Relaxed structures from a DFT study of a neutral Si atom on Ge's site in clean Ge(001)-2×1, strained by −3.0% in its plane

They can include metastable forms and reference structures, such as a clean host or a free molecule. Learned potentials proposed many of the starting structures, and made any amorphous part.

A slab (Ge111H16Si), relaxed in r2SCAN+rVV10 with the first 32 atoms held:
128
Lattice="10.975 0 0 0 10.975 0 0 0 32.5" pbc="T T F"
H 3.304 0.56 6
H 8.791 0.56 6
H 4.928 2.184 6
H 10.415 2.184 6
H 0.56 3.304 6
H 6.047 3.304 6
H 2.184 4.928 6
H 7.671 4.928 6
H 3.304 6.047 6
H 8.791 6.047 6
H 4.928 7.671 6
H 10.415 7.671 6
H 0.56 8.791 6
H 6.047 8.791 6
H 2.184 10.415 6
H 7.671 10.415 6
Ge 4.116 1.372 7.026
Ge 9.603 1.372 7.026
Ge 1.372 4.116 7.026
Ge 6.859 4.116 7.026
Ge 4.116 6.859 7.026
Ge 9.603 6.859 7.026
Ge 1.372 9.603 7.026
Ge 6.859 9.603 7.026
Ge 0 0 8.47
Ge 5.487 0 8.47
Ge 2.744 2.744 8.47
Ge 8.231 2.744 8.47
Ge 0 5.487 8.47
Ge 5.487 5.487 8.47
Ge 2.744 8.231 8.47
Ge 8.231 8.231 8.47
Ge 1.371 1.372 9.904
Ge 6.86 1.372 9.91
Ge 4.115 4.115 9.91
Ge 9.603 4.116 9.904
Ge 1.373 6.859 9.91
Ge 6.859 6.859 9.904
Ge 4.116 9.603 9.904
Ge 9.603 9.603 9.91
Ge 2.744 0.001 11.342
Ge 10.974 2.744 11.343
Ge 8.232 5.488 11.343
Ge 5.487 8.231 11.343
Ge 8.231 0 11.355
Ge 5.488 2.743 11.353
Ge 2.744 5.487 11.355
Ge 0.001 8.231 11.353
Ge 4.112 1.368 12.791
Ge 9.608 1.375 12.793
Ge 1.366 4.111 12.791
Ge 6.864 4.119 12.79
Ge 4.121 6.862 12.792
Ge 9.6 6.855 12.791
Ge 1.377 9.607 12.79
Ge 6.854 9.598 12.791
Ge 0.013 0.009 14.234
Ge 2.739 2.74 14.233
Ge 8.234 2.748 14.234
Ge 5.5 5.496 14.236
Ge 10.965 5.478 14.236
Ge 2.748 8.235 14.233
Ge 8.228 8.227 14.233
Ge 5.476 10.964 14.235
Ge 1.38 1.373 15.698
Ge 6.853 1.37 15.657
Ge 4.116 4.12 15.657
Ge 9.599 4.11 15.697
Ge 1.368 6.859 15.658
Ge 6.868 6.859 15.698
Ge 4.113 9.597 15.698
Ge 9.607 9.608 15.656
Ge 8.232 0.005 17.089
Ge 0.003 2.743 17.146
Ge 5.479 2.742 17.094
Ge 2.746 5.493 17.094
Ge 5.491 8.228 17.147
Ge 10.971 8.231 17.094
Ge 8.234 5.484 17.154
Ge 2.746 10.971 17.153
Ge 4.139 1.384 18.574
Ge 9.587 1.35 18.563
Ge 1.393 4.138 18.56
Ge 6.833 4.092 18.564
Ge 4.106 6.835 18.569
Ge 9.631 6.873 18.571
Ge 1.35 9.58 18.567
Ge 6.885 9.621 18.557
Ge 5.55 0.04 20.014
Ge 8.214 2.725 20.001
Ge 2.755 2.762 20.004
Ge 5.444 5.437 20.024
Ge 0.056 5.528 20.021
Ge 2.731 8.212 20.005
Ge 8.247 8.246 20.003
Ge 10.923 10.925 20.015
Ge 1.328 1.38 21.363
Ge 9.577 4.164 21.366
Ge 6.852 6.844 21.375
Ge 4.125 9.63 21.362
Ge 6.894 1.384 21.542
Ge 4.095 4.083 21.543
Ge 1.409 6.873 21.545
Ge 9.586 9.572 21.54
Ge 2.733 0.03 22.777
Ge 10.93 2.765 22.798
Si 8.224 5.512 22.752
Ge 5.469 8.231 22.801
Ge 5.499 2.735 23.009
Ge 2.753 5.474 23.031
Ge 0.01 8.22 23.009
Ge 8.24 10.961 23.026
Ge 6.908 4.245 24.299
Ge 9.627 6.685 24.325
Ge 4.177 1.227 24.401
Ge 9.788 1.253 24.426
Ge 1.225 4.15 24.398
Ge 4.303 6.746 24.425
Ge 6.715 9.645 24.408
Ge 1.389 9.704 24.37
Ge 2.062 2.037 25.209
Ge 8.987 3.386 25.186
Ge 7.539 7.521 25.19
Ge 3.493 8.869 25.213
Ge 10.586 5.124 26.039
Ge 5.946 5.78 26.037
Ge 0.441 0.314 26.063
Ge 5.115 10.592 26.07

A slab (Ge111H16Si), relaxed in r2SCAN+rVV10 with the first 32 atoms held:
128
Lattice="10.975 0 0 0 10.975 0 0 0 32.5" pbc="T T F"
H 3.304 0.56 6
H 8.791 0.56 6
H 4.928 2.184 6
H 10.415 2.184 6
H 0.56 3.304 6
H 6.047 3.304 6
H 2.184 4.928 6
H 7.671 4.928 6
H 3.304 6.047 6
H 8.791 6.047 6
H 4.928 7.671 6
H 10.415 7.671 6
H 0.56 8.791 6
H 6.047 8.791 6
H 2.184 10.415 6
H 7.671 10.415 6
Ge 4.116 1.372 7.026
Ge 9.603 1.372 7.026
Ge 1.372 4.116 7.026
Ge 6.859 4.116 7.026
Ge 4.116 6.859 7.026
Ge 9.603 6.859 7.026
Ge 1.372 9.603 7.026
Ge 6.859 9.603 7.026
Ge 0 0 8.47
Ge 5.487 0 8.47
Ge 2.744 2.744 8.47
Ge 8.231 2.744 8.47
Ge 0 5.487 8.47
Ge 5.487 5.487 8.47
Ge 2.744 8.231 8.47
Ge 8.231 8.231 8.47
Ge 1.372 1.372 9.904
Ge 6.859 1.372 9.91
Ge 4.116 4.116 9.911
Ge 9.603 4.116 9.904
Ge 1.372 6.859 9.91
Ge 6.859 6.86 9.904
Ge 4.115 9.603 9.903
Ge 9.603 9.603 9.91
Ge 2.744 0 11.342
Ge 0 2.744 11.342
Ge 8.231 5.487 11.342
Ge 5.487 8.232 11.342
Ge 8.231 0 11.355
Ge 5.488 2.743 11.355
Ge 2.743 5.488 11.355
Ge 0 8.231 11.354
Ge 4.111 1.366 12.791
Ge 9.608 1.378 12.79
Ge 1.366 4.111 12.792
Ge 6.865 4.12 12.791
Ge 4.12 6.866 12.791
Ge 9.598 6.854 12.79
Ge 1.377 9.608 12.791
Ge 6.854 9.598 12.791
Ge 0.004 0.005 14.232
Ge 2.733 2.732 14.233
Ge 8.245 2.756 14.236
Ge 5.491 5.492 14.232
Ge 10.968 5.483 14.235
Ge 2.756 8.245 14.236
Ge 8.219 8.219 14.233
Ge 5.482 10.969 14.235
Ge 1.369 1.366 15.697
Ge 6.862 1.377 15.654
Ge 4.111 4.113 15.653
Ge 9.608 4.119 15.706
Ge 1.375 6.864 15.654
Ge 6.855 6.853 15.698
Ge 4.121 9.607 15.706
Ge 9.598 9.6 15.652
Ge 8.229 0 17.086
Ge 5.488 2.747 17.089
Ge 2.741 5.487 17.088
Ge 0 8.235 17.087
Ge 2.745 0.005 17.155
Ge 0.006 2.742 17.154
Ge 8.227 5.487 17.156
Ge 5.488 8.224 17.155
Ge 9.579 1.349 18.559
Ge 4.137 1.404 18.568
Ge 1.404 4.133 18.57
Ge 6.834 4.092 18.573
Ge 4.092 6.829 18.568
Ge 9.625 6.884 18.56
Ge 1.354 9.579 18.563
Ge 6.884 9.621 18.562
Ge 5.506 0.019 19.997
Ge 8.18 2.687 20.012
Ge 2.819 2.816 20.036
Ge 5.447 5.448 20.025
Ge 0.018 5.506 19.997
Ge 2.692 8.174 20.012
Ge 8.284 8.281 20.012
Ge 10.959 10.96 19.998
Ge 1.383 1.403 21.35
Ge 6.861 6.88 21.35
Ge 4.092 9.596 21.35
Ge 9.579 4.109 21.35
Ge 6.833 1.346 21.543
Si 4.144 4.134 21.539
Ge 1.356 6.823 21.543
Ge 9.634 9.624 21.543
Ge 2.726 0.003 22.774
Ge 10.969 2.758 22.778
Ge 8.217 5.495 22.775
Ge 5.484 8.248 22.778
Ge 5.47 2.76 22.991
Ge 2.774 5.459 22.992
Ge 0.007 8.221 23.018
Ge 8.235 10.972 23.02
Ge 3.981 1.402 24.371
Ge 9.574 1.509 24.385
Ge 1.449 3.953 24.389
Ge 7.008 4.052 24.382
Ge 9.469 6.884 24.383
Ge 4.086 6.988 24.374
Ge 6.932 9.441 24.4
Ge 1.527 9.539 24.394
Ge 0.708 0.677 25.202
Ge 10.31 4.778 25.194
Ge 6.194 6.163 25.199
Ge 4.817 10.268 25.191
Ge 8.623 3.112 26.046
Ge 3.141 8.591 26.046
Ge 2.389 2.345 26.053
Ge 7.873 7.829 26.06

A slab (Ge111H16Si), relaxed in r2SCAN+rVV10 with the first 32 atoms held:
128
Lattice="10.975 0 0 0 10.975 0 0 0 32.5" pbc="T T F"
H 3.304 0.56 6
H 8.791 0.56 6
H 4.928 2.184 6
H 10.415 2.184 6
H 0.56 3.304 6
H 6.047 3.304 6
H 2.184 4.928 6
H 7.671 4.928 6
H 3.304 6.047 6
H 8.791 6.047 6
H 4.928 7.671 6
H 10.415 7.671 6
H 0.56 8.791 6
H 6.047 8.791 6
H 2.184 10.415 6
H 7.671 10.415 6
Ge 4.116 1.372 7.026
Ge 9.603 1.372 7.026
Ge 1.372 4.116 7.026
Ge 6.859 4.116 7.026
Ge 4.116 6.859 7.026
Ge 9.603 6.859 7.026
Ge 1.372 9.603 7.026
Ge 6.859 9.603 7.026
Ge 0 0 8.47
Ge 5.487 0 8.47
Ge 2.744 2.744 8.47
Ge 8.231 2.744 8.47
Ge 0 5.487 8.47
Ge 5.487 5.487 8.47
Ge 2.744 8.231 8.47
Ge 8.231 8.231 8.47
Ge 1.371 1.372 9.904
Ge 6.86 1.372 9.91
Ge 4.116 4.115 9.911
Ge 9.603 4.116 9.904
Ge 1.372 6.859 9.91
Ge 6.859 6.859 9.904
Ge 4.115 9.603 9.903
Ge 9.603 9.603 9.91
Ge 2.744 0.001 11.342
Ge -0.001 2.744 11.342
Ge 8.231 5.488 11.342
Ge 5.486 8.231 11.342
Ge 8.231 0 11.355
Ge 5.488 2.743 11.355
Ge 2.743 5.488 11.355
Ge 0 8.231 11.354
Ge 4.112 1.366 12.792
Ge 9.608 1.377 12.791
Ge 1.365 4.111 12.791
Ge 6.866 4.121 12.791
Ge 4.12 6.865 12.792
Ge 9.599 6.854 12.791
Ge 1.377 9.608 12.79
Ge 6.853 9.598 12.79
Ge 0.012 0.012 14.234
Ge 2.739 2.74 14.232
Ge 8.237 2.749 14.235
Ge 5.499 5.498 14.234
Ge 10.962 5.475 14.236
Ge 2.748 8.238 14.235
Ge 8.226 8.227 14.232
Ge 5.476 10.961 14.236
Ge 1.379 1.375 15.698
Ge 6.853 1.37 15.654
Ge 4.117 4.121 15.654
Ge 9.6 4.109 15.706
Ge 1.366 6.857 15.654
Ge 6.865 6.862 15.698
Ge 4.113 9.597 15.706
Ge 9.605 9.609 15.652
Ge 8.232 0.005 17.087
Ge 5.481 2.743 17.089
Ge 2.744 5.493 17.089
Ge 10.969 8.231 17.088
Ge 2.745 0.003 17.156
Ge 0.008 2.742 17.156
Ge 8.227 5.485 17.155
Ge 5.49 8.224 17.155
Ge 9.587 1.347 18.565
Ge 4.139 1.395 18.574
Ge 1.403 4.139 18.567
Ge 6.828 4.092 18.566
Ge 4.101 6.827 18.572
Ge 9.627 6.875 18.565
Ge 1.347 9.58 18.558
Ge 6.883 9.627 18.559
Ge 5.546 0.05 20.013
Ge 8.212 2.726 19.998
Ge 2.783 2.784 20.025
Ge 5.418 5.409 20.036
Ge 0.058 5.538 20.013
Ge 2.725 8.214 19.998
Ge 8.245 8.247 20
Ge 10.927 10.92 20.013
Ge 1.344 1.377 21.35
Ge 9.603 4.148 21.351
Ge 6.821 6.854 21.352
Ge 4.115 9.636 21.351
Ge 6.889 1.394 21.543
Si 4.101 4.083 21.539
Ge 1.412 6.872 21.543
Ge 9.586 9.568 21.544
Ge 2.732 0.028 22.778
Ge 10.945 2.751 22.778
Ge 8.223 5.518 22.78
Ge 5.46 8.242 22.78
Ge 5.476 2.757 22.992
Ge 2.776 5.452 22.992
Ge 0.015 8.22 23.019
Ge 8.239 10.966 23.02
Ge 4.199 1.212 24.39
Ge 9.772 1.286 24.403
Ge 1.254 4.125 24.367
Ge 6.842 4.242 24.37
Ge 9.688 6.693 24.402
Ge 4.284 6.767 24.394
Ge 6.735 9.613 24.379
Ge 1.361 9.73 24.379
Ge 2.084 2.02 25.198
Ge 8.95 3.402 25.191
Ge 7.571 7.506 25.201
Ge 3.467 8.885 25.192
Ge 10.633 5.071 26.047
Ge 5.138 10.566 26.047
Ge 0.414 0.346 26.06
Ge 5.898 5.831 26.054

A slab (Ge111H16Si), relaxed in r2SCAN+rVV10 with the first 32 atoms held:
128
Lattice="10.975 0 0 0 10.975 0 0 0 32.5" pbc="T T F"
H 3.304 0.56 6
H 8.791 0.56 6
H 4.928 2.184 6
H 10.415 2.184 6
H 0.56 3.304 6
H 6.047 3.304 6
H 2.184 4.928 6
H 7.671 4.928 6
H 3.304 6.047 6
H 8.791 6.047 6
H 4.928 7.671 6
H 10.415 7.671 6
H 0.56 8.791 6
H 6.047 8.791 6
H 2.184 10.415 6
H 7.671 10.415 6
Ge 4.116 1.372 7.026
Ge 9.603 1.372 7.026
Ge 1.372 4.116 7.026
Ge 6.859 4.116 7.026
Ge 4.116 6.859 7.026
Ge 9.603 6.859 7.026
Ge 1.372 9.603 7.026
Ge 6.859 9.603 7.026
Ge 0 0 8.47
Ge 5.487 0 8.47
Ge 2.744 2.744 8.47
Ge 8.231 2.744 8.47
Ge 0 5.487 8.47
Ge 5.487 5.487 8.47
Ge 2.744 8.231 8.47
Ge 8.231 8.231 8.47
Ge 1.372 1.372 9.905
Ge 6.859 1.372 9.91
Ge 4.116 4.116 9.91
Ge 9.603 4.115 9.904
Ge 1.372 6.859 9.91
Ge 6.859 6.86 9.905
Ge 4.115 9.603 9.904
Ge 9.603 9.603 9.91
Ge 2.744 0 11.343
Ge 0 2.744 11.343
Ge 8.232 5.487 11.343
Ge 5.487 8.232 11.343
Ge 8.231 0 11.354
Ge 5.488 2.744 11.353
Ge 2.744 5.488 11.354
Ge 0 8.231 11.353
Ge 4.112 1.367 12.79
Ge 9.607 1.377 12.79
Ge 1.368 4.112 12.791
Ge 6.864 4.119 12.791
Ge 4.119 6.865 12.791
Ge 9.599 6.854 12.791
Ge 1.376 9.607 12.791
Ge 6.855 9.599 12.792
Ge 0.004 0.004 14.232
Ge 2.733 2.732 14.233
Ge 8.242 2.753 14.236
Ge 5.492 5.493 14.232
Ge 10.973 5.484 14.235
Ge 2.753 8.242 14.236
Ge 8.22 8.219 14.233
Ge 5.484 10.973 14.235
Ge 1.368 1.366 15.697
Ge 6.863 1.376 15.662
Ge 4.111 4.113 15.652
Ge 9.609 4.119 15.697
Ge 1.374 6.865 15.662
Ge 6.856 6.854 15.698
Ge 4.121 9.608 15.697
Ge 9.598 9.6 15.654
Ge 2.745 -0.001 17.15
Ge 0.001 2.742 17.149
Ge 5.487 2.752 17.092
Ge 2.746 5.487 17.091
Ge 8.234 5.486 17.149
Ge 5.488 8.231 17.148
Ge 10.97 8.235 17.095
Ge 8.23 10.969 17.094
Ge 9.581 1.349 18.562
Ge 4.137 1.397 18.56
Ge 1.397 4.133 18.562
Ge 6.842 4.097 18.569
Ge 4.098 6.837 18.565
Ge 9.617 6.884 18.568
Ge 1.354 9.58 18.566
Ge 6.884 9.614 18.57
Ge 5.505 0.02 19.997
Ge 8.181 2.687 20.012
Ge 2.801 2.799 20.014
Ge 0.019 5.506 19.997
Ge 5.491 5.492 20.015
Ge 2.693 8.175 20.012
Ge 8.261 8.258 20.035
Ge 10.956 10.957 20.004
Si 6.862 6.878 21.348
Ge 4.098 9.591 21.35
Ge 1.382 1.399 21.359
Ge 9.576 4.113 21.35
Ge 6.838 1.341 21.543
Ge 4.152 4.144 21.541
Ge 1.35 6.829 21.543
Ge 9.626 9.619 21.543
Ge 8.195 5.516 22.742
Ge 5.507 8.221 22.744
Ge 2.736 0.001 22.782
Ge 10.967 2.764 22.786
Ge 5.491 2.739 23.017
Ge 2.751 5.483 23.018
Ge 0.004 8.226 23.018
Ge 8.237 10.97 23.021
Ge 3.985 1.401 24.391
Ge 9.57 1.509 24.391
Ge 1.445 3.96 24.407
Ge 7.019 4.064 24.376
Ge 9.457 6.881 24.363
Ge 4.094 7.003 24.369
Ge 6.924 9.43 24.379
Ge 1.526 9.54 24.398
Ge 0.705 0.678 25.207
Ge 10.297 4.775 25.191
Ge 6.198 6.171 25.198
Ge 4.811 10.259 25.19
Ge 8.616 3.118 26.047
Ge 3.143 8.589 26.047
Ge 2.385 2.344 26.062
Ge 7.878 7.837 26.053

A slab (Ge111H16Si), relaxed in r2SCAN+rVV10 with the first 32 atoms held:
128
Lattice="10.975 0 0 0 10.975 0 0 0 32.5" pbc="T T F"
H 3.304 0.56 6
H 8.791 0.56 6
H 4.928 2.184 6
H 10.415 2.184 6
H 0.56 3.304 6
H 6.047 3.304 6
H 2.184 4.928 6
H 7.671 4.928 6
H 3.304 6.047 6
H 8.791 6.047 6
H 4.928 7.671 6
H 10.415 7.671 6
H 0.56 8.791 6
H 6.047 8.791 6
H 2.184 10.415 6
H 7.671 10.415 6
Ge 4.116 1.372 7.026
Ge 9.603 1.372 7.026
Ge 1.372 4.116 7.026
Ge 6.859 4.116 7.026
Ge 4.116 6.859 7.026
Ge 9.603 6.859 7.026
Ge 1.372 9.603 7.026
Ge 6.859 9.603 7.026
Ge 0 0 8.47
Ge 5.487 0 8.47
Ge 2.744 2.744 8.47
Ge 8.231 2.744 8.47
Ge 0 5.487 8.47
Ge 5.487 5.487 8.47
Ge 2.744 8.231 8.47
Ge 8.231 8.231 8.47
Ge 1.371 1.372 9.904
Ge 6.86 1.372 9.91
Ge 4.116 4.115 9.91
Ge 9.603 4.116 9.904
Ge 1.372 6.859 9.91
Ge 6.859 6.859 9.905
Ge 4.115 9.603 9.904
Ge 9.603 9.603 9.91
Ge 2.744 0 11.343
Ge 10.974 2.744 11.343
Ge 8.232 5.487 11.344
Ge 5.486 8.232 11.343
Ge 8.231 0 11.354
Ge 5.488 2.744 11.354
Ge 2.744 5.487 11.354
Ge 0 8.231 11.354
Ge 4.112 1.368 12.791
Ge 9.607 1.376 12.791
Ge 1.367 4.111 12.79
Ge 6.865 4.12 12.791
Ge 4.119 6.864 12.792
Ge 9.6 6.854 12.792
Ge 1.377 9.607 12.79
Ge 6.854 9.599 12.791
Ge 0.012 0.011 14.233
Ge 2.739 2.74 14.233
Ge 8.234 2.746 14.235
Ge 5.5 5.499 14.234
Ge 10.966 5.476 14.236
Ge 2.746 8.235 14.235
Ge 8.226 8.227 14.232
Ge 5.477 10.966 14.236
Ge 1.378 1.375 15.697
Ge 6.853 1.371 15.662
Ge 4.118 4.121 15.654
Ge 9.6 4.109 15.697
Ge 1.367 6.857 15.662
Ge 6.866 6.862 15.698
Ge 4.112 9.597 15.697
Ge 9.604 9.608 15.652
Ge 8.232 0 17.092
Ge 0.003 2.742 17.15
Ge 5.481 2.749 17.095
Ge 2.75 5.491 17.095
Ge 8.233 5.484 17.149
Ge 5.489 8.231 17.149
Ge 10.965 8.231 17.092
Ge 2.745 10.973 17.15
Ge 9.587 1.346 18.565
Ge 4.138 1.389 18.567
Ge 1.396 4.138 18.562
Ge 6.834 4.1 18.567
Ge 4.107 6.834 18.572
Ge 9.622 6.875 18.57
Ge 1.346 9.58 18.559
Ge 6.883 9.621 18.564
Ge 5.544 0.05 20.013
Ge 8.213 2.725 19.998
Ge 2.761 2.763 20.005
Ge 0.057 5.537 20.013
Ge 5.463 5.456 20.036
Ge 2.724 8.214 19.997
Ge 8.227 8.228 20.015
Ge 10.923 10.916 20.015
Si 6.836 6.862 21.347
Ge 1.339 1.367 21.361
Ge 9.6 4.149 21.351
Ge 4.121 9.627 21.35
Ge 6.892 1.39 21.544
Ge 4.103 4.089 21.543
Ge 1.405 6.877 21.543
Ge 9.578 9.564 21.541
Ge 8.199 5.535 22.745
Ge 5.486 8.214 22.743
Ge 2.74 0.018 22.786
Ge 10.944 2.756 22.787
Ge 5.497 2.737 23.02
Ge 2.752 5.477 23.02
Ge 0.009 8.224 23.018
Ge 8.239 10.964 23.018
Ge 4.196 1.208 24.405
Ge 9.764 1.287 24.411
Ge 1.245 4.132 24.385
Ge 6.849 4.257 24.361
Ge 9.672 6.69 24.383
Ge 4.293 6.785 24.381
Ge 6.725 9.607 24.362
Ge 1.353 9.728 24.39
Ge 2.081 2.025 25.209
Ge 8.954 3.413 25.19
Ge 7.561 7.505 25.196
Ge 3.469 8.899 25.192
Ge 10.617 5.087 26.047
Ge 5.145 10.56 26.047
Ge 0.409 0.351 26.063
Ge 5.889 5.831 26.054

A slab (Ge111H16Si), relaxed in r2SCAN+rVV10 with the first 32 atoms held:
128
Lattice="10.975 0 0 0 10.975 0 0 0 32.5" pbc="T T F"
H 3.304 0.56 6
H 8.791 0.56 6
H 4.928 2.184 6
H 10.415 2.184 6
H 0.56 3.304 6
H 6.047 3.304 6
H 2.184 4.928 6
H 7.671 4.928 6
H 3.304 6.047 6
H 8.791 6.047 6
H 4.928 7.671 6
H 10.415 7.671 6
H 0.56 8.791 6
H 6.047 8.791 6
H 2.184 10.415 6
H 7.671 10.415 6
Ge 4.116 1.372 7.026
Ge 9.603 1.372 7.026
Ge 1.372 4.116 7.026
Ge 6.859 4.116 7.026
Ge 4.116 6.859 7.026
Ge 9.603 6.859 7.026
Ge 1.372 9.603 7.026
Ge 6.859 9.603 7.026
Ge 0 0 8.47
Ge 5.487 0 8.47
Ge 2.744 2.744 8.47
Ge 8.231 2.744 8.47
Ge 0 5.487 8.47
Ge 5.487 5.487 8.47
Ge 2.744 8.231 8.47
Ge 8.231 8.231 8.47
Ge 1.372 1.372 9.904
Ge 6.86 1.371 9.91
Ge 4.115 4.116 9.91
Ge 9.604 4.115 9.904
Ge 1.372 6.859 9.91
Ge 6.859 6.861 9.904
Ge 4.116 9.603 9.904
Ge 9.603 9.603 9.91
Ge 2.744 0 11.341
Ge 0.002 2.745 11.344
Ge 8.23 5.487 11.341
Ge 5.488 8.233 11.344
Ge 5.488 2.744 11.353
Ge 2.742 5.487 11.356
Ge 0 8.231 11.353
Ge 8.231 10.973 11.356
Ge 4.111 1.367 12.789
Ge 9.608 1.377 12.789
Ge 1.368 4.111 12.797
Ge 6.864 4.12 12.79
Ge 4.12 6.865 12.789
Ge 9.597 6.854 12.788
Ge 1.377 9.608 12.789
Ge 6.855 9.598 12.797
Ge 0.004 0.004 14.231
Ge 5.483 0.001 14.236
Ge 2.738 2.732 14.237
Ge 8.243 2.755 14.233
Ge 5.491 5.492 14.232
Ge 10.965 5.483 14.236
Ge 2.755 8.243 14.232
Ge 8.22 8.214 14.237
Ge 1.368 1.366 15.696
Ge 6.861 1.384 15.659
Ge 4.118 4.112 15.659
Ge 9.601 4.12 15.703
Ge 6.856 6.846 15.703
Ge 1.374 6.864 15.651
Ge 4.121 9.607 15.696
Ge 9.598 9.6 15.651
Ge 2.748 0.002 17.148
Ge 8.229 0 17.085
Ge 0.001 2.742 17.146
Ge 5.511 2.769 17.108
Ge 2.74 5.487 17.084
Ge 5.488 8.23 17.147
Ge 10.972 8.231 17.085
Ge 8.211 5.465 17.17
Ge 4.143 1.402 18.558
Ge 9.573 1.356 18.557
Ge 1.396 4.134 18.561
Si 6.843 4.091 18.559
Ge 4.097 6.831 18.557
Ge 9.619 6.878 18.557
Ge 1.354 9.578 18.56
Ge 6.884 9.621 18.561
Ge 5.505 0.019 19.996
Ge 8.157 2.711 19.985
Ge 2.799 2.795 20.011
Ge 5.491 5.446 19.969
Ge 0.017 5.506 19.996
Ge 2.695 8.172 20.008
Ge 8.287 8.282 20.011
Ge 10.954 10.959 19.994
Ge 1.378 1.395 21.347
Ge 9.571 4.108 21.341
Ge 6.865 6.874 21.339
Ge 4.09 9.595 21.347
Ge 6.838 1.35 21.532
Ge 4.155 4.138 21.532
Ge 1.351 6.829 21.54
Ge 9.634 9.625 21.54
Ge 2.728 0.004 22.775
Ge 10.962 2.756 22.767
Ge 8.217 5.493 22.775
Ge 5.48 8.236 22.766
Ge 8.237 0.001 23.01
Ge 5.493 2.738 23.017
Ge 2.756 5.483 23.009
Ge 0.006 8.226 23.017
Ge 3.979 1.401 24.382
Ge 9.574 1.509 24.382
Ge 1.437 3.956 24.38
Ge 7.019 4.051 24.395
Ge 9.466 6.89 24.381
Ge 4.089 6.994 24.382
Ge 6.923 9.442 24.379
Ge 1.53 9.538 24.396
Ge 0.708 0.677 25.198
Ge 10.303 4.782 25.196
Ge 6.198 6.164 25.202
Ge 4.811 10.264 25.194
Ge 2.379 2.353 26.048
Ge 8.631 3.109 26.054
Ge 7.87 7.843 26.05
Ge 3.141 8.592 26.053

A slab (Ge111H16Si), relaxed in r2SCAN+rVV10 with the first 32 atoms held:
128
Lattice="10.975 0 0 0 10.975 0 0 0 32.5" pbc="T T F"
H 3.304 0.56 6
H 8.791 0.56 6
H 4.928 2.184 6
H 10.415 2.184 6
H 0.56 3.304 6
H 6.047 3.304 6
H 2.184 4.928 6
H 7.671 4.928 6
H 3.304 6.047 6
H 8.791 6.047 6
H 4.928 7.671 6
H 10.415 7.671 6
H 0.56 8.791 6
H 6.047 8.791 6
H 2.184 10.415 6
H 7.671 10.415 6
Ge 4.116 1.372 7.026
Ge 9.603 1.372 7.026
Ge 1.372 4.116 7.026
Ge 6.859 4.116 7.026
Ge 4.116 6.859 7.026
Ge 9.603 6.859 7.026
Ge 1.372 9.603 7.026
Ge 6.859 9.603 7.026
Ge 0 0 8.47
Ge 5.487 0 8.47
Ge 2.744 2.744 8.47
Ge 8.231 2.744 8.47
Ge 0 5.487 8.47
Ge 5.487 5.487 8.47
Ge 2.744 8.231 8.47
Ge 8.231 8.231 8.47
Ge 1.371 1.372 9.904
Ge 6.86 1.371 9.91
Ge 4.115 4.116 9.91
Ge 9.604 4.116 9.904
Ge 1.372 6.859 9.91
Ge 6.859 6.86 9.904
Ge 4.116 9.604 9.904
Ge 9.603 9.603 9.91
Ge 2.744 0.001 11.341
Ge 0.001 2.744 11.344
Ge 8.231 5.488 11.341
Ge 5.487 8.233 11.344
Ge 5.488 2.744 11.353
Ge 2.742 5.487 11.356
Ge 0 8.231 11.353
Ge 8.231 10.973 11.356
Ge 4.112 1.368 12.79
Ge 9.608 1.376 12.79
Ge 1.367 4.111 12.796
Ge 6.864 4.121 12.789
Ge 4.12 6.864 12.79
Ge 9.598 6.854 12.79
Ge 1.377 9.608 12.788
Ge 6.854 9.598 12.796
Ge 0.012 0.011 14.232
Ge 2.744 2.74 14.236
Ge 8.235 2.748 14.232
Ge 5.499 5.499 14.233
Ge 10.958 5.475 14.237
Ge 2.747 8.237 14.231
Ge 8.226 8.222 14.236
Ge 5.476 10.968 14.237
Ge 1.379 1.375 15.696
Ge 6.853 1.377 15.659
Ge 4.124 4.121 15.659
Ge 9.593 4.109 15.703
Ge 1.366 6.857 15.652
Ge 6.866 6.855 15.703
Ge 4.113 9.597 15.696
Ge 9.604 9.608 15.651
Ge 2.748 0 17.148
Ge 8.232 0.005 17.085
Ge 0.003 2.742 17.148
Ge 5.504 2.766 17.108
Ge 2.744 5.493 17.086
Ge 5.49 8.23 17.147
Ge 10.966 8.228 17.086
Ge 8.211 5.463 17.17
Ge 4.146 1.394 18.562
Ge 9.581 1.353 18.562
Ge 1.395 4.14 18.557
Si 6.835 4.093 18.554
Ge 4.106 6.83 18.563
Ge 9.622 6.87 18.562
Ge 1.347 9.579 18.555
Ge 6.883 9.628 18.557
Ge 5.544 0.05 20.012
Ge 8.188 2.749 19.97
Ge 2.762 2.762 19.997
Ge 5.461 5.407 19.986
Ge 0.056 5.538 20.012
Ge 2.727 8.212 19.995
Ge 8.249 8.249 19.997
Ge 10.923 10.919 20.009
Ge 1.34 1.37 21.348
Ge 9.593 4.146 21.339
Ge 6.828 6.85 21.342
Ge 4.114 9.635 21.349
Ge 6.894 1.398 21.533
Ge 4.107 4.082 21.533
Ge 1.407 6.878 21.541
Ge 9.586 9.569 21.541
Ge 2.734 0.029 22.78
Ge 10.939 2.751 22.765
Ge 8.224 5.515 22.778
Ge 5.457 8.231 22.768
Ge 5.501 2.736 23.018
Ge 2.758 5.475 23.009
Ge 0.013 8.224 23.018
Ge 8.241 10.97 23.009
Ge 4.204 1.203 24.403
Ge 9.768 1.294 24.397
Ge 1.246 4.119 24.359
Ge 6.847 4.246 24.381
Ge 9.693 6.689 24.401
Ge 4.281 6.778 24.399
Ge 6.734 9.609 24.361
Ge 1.358 9.733 24.382
Ge 2.085 2.017 25.195
Ge 8.955 3.41 25.2
Ge 7.574 7.506 25.193
Ge 3.466 8.894 25.198
Ge 5.15 10.556 26.048
Ge 0.408 0.353 26.054
Ge 10.642 5.073 26.05
Ge 5.898 5.841 26.056
